Relaxed crystal structures

Cu2GaAlO4 (P-3m1), relaxed in r2SCAN:
{"group": "P-3m1", "cell": {"a": 2.905, "c": 11.375}, "sites": [["Cu", "2d", "1/3", "2/3", 0.2534], ["Ga", "1a", 0, 0, 0], ["Al", "1b", 0, 0, 0.5], ["O", "2d", "1/3", "2/3", 0.0905], ["O", "2d", "1/3", "2/3", 0.4167]]}

NiCu2 (P-3m1), relaxed in r2SCAN:
{"group": "P-3m1", "cell": {"a": 2.495, "c": 6.144}, "sites": [["Ni", "1a", 0, 0, 0], ["Cu", "2d", "1/3", "2/3", 0.3309]]}

NiCu2 (P-3m1), relaxed in PBEsol:
{"group": "P-3m1", "cell": {"a": 2.486, "c": 6.119}, "sites": [["Ni", "1a", 0, 0, 0], ["Cu", "2d", "1/3", "2/3", 0.3307]]}

CuGePSe (Pca21), relaxed in r2SCAN:
{"group": "Pca2_1", "cell": {"a": 6.634, "b": 7.735, "c": 6.323}, "sites": [["Ge", "4a", 0.0832, 0.1186, 0], ["Cu", "4a", 0.08, 0.6447, 0.0112], ["P", "4a", 0.0813, 0.132, 0.3781], ["Se", "4a", 0.0752, 0.6232, 0.3895]]}
